Relaxed structures: Fm-3m ScS(100) on P4/mmm MnIr(110)

1 cell of ScS(100) on 1 of MnIr(110), with [01-1] along [001]; the film is strained by +4.8% and −2.2% in the plane and −0.1% along its normal. The learned potential PET-MAD placed the film on the substrate, for up to three pairs of terminations. DFT then relaxed up to 6 Å on each side of the interface, with the rest of the substrate held and the rest of the film rigid, and the same atoms of each slab alone.

The interface (6 Ir, 6 Mn, 5 S and 5 Sc atoms), relaxed in r2SCAN+rVV10:
22
Lattice="3.5982 0 0 0 3.8584 0 0 0 35.84" pbc="T T F"
Ir 1.799 0 6.559
Mn 0 1.929 6.559
Mn 0 0 8.488
Ir 1.799 1.929 8.488
Ir 1.799 0 10.418
Mn 0 1.929 10.418
Ir 1.799 1.929 12.332
Mn 0 0 12.353
Mn 0 1.93 14.242
Ir 1.799 0.001 14.312
Ir 1.799 1.931 16.091
Mn 3.598 0.003 16.377
Sc 1.794 1.943 18.543
S 3.593 0.013 18.939
S 1.795 1.941 21.413
Sc 3.594 0.012 21.497
S 3.594 0.012 24.055
Sc 1.795 1.941 24.055
S 1.795 1.938 26.592
Sc 3.596 0.011 26.666
Sc 1.796 1.938 29.05
S 3.595 0.009 29.335

The slab of P4/mmm MnIr(110) alone (6 Ir and 6 Mn atoms), relaxed in r2SCAN+rVV10:
12
Lattice="3.5982 0 0 0 3.8584 0 0 0 23.04" pbc="T T F"
Ir 1.799 0 6.697
Mn 0 1.929 6.697
Mn 0 0 8.626
Ir 1.799 1.929 8.626
Ir 1.799 0 10.555
Mn 0 1.929 10.555
Mn 0 0 12.49
Ir 1.799 1.929 12.472
Ir 1.799 0 14.422
Mn 0 1.929 14.4
Ir 1.798 1.929 16.27
Mn 0.001 0 16.408

The strained slab of Fm-3m ScS(100) alone (5 S and 5 Sc atoms), relaxed in r2SCAN+rVV10:
10
Lattice="3.5982 0 0 0 3.8584 0 0 0 24" pbc="T T F"
S 3.595 0.003 6.682
Sc 1.795 1.932 7.01
Sc 3.595 0.004 9.367
S 1.795 1.934 9.464
S 3.594 0.006 12.003
Sc 1.795 1.936 12.003
S 1.795 1.933 14.54
Sc 3.597 0.005 14.614
Sc 1.796 1.933 16.998
S 3.596 0.003 17.283
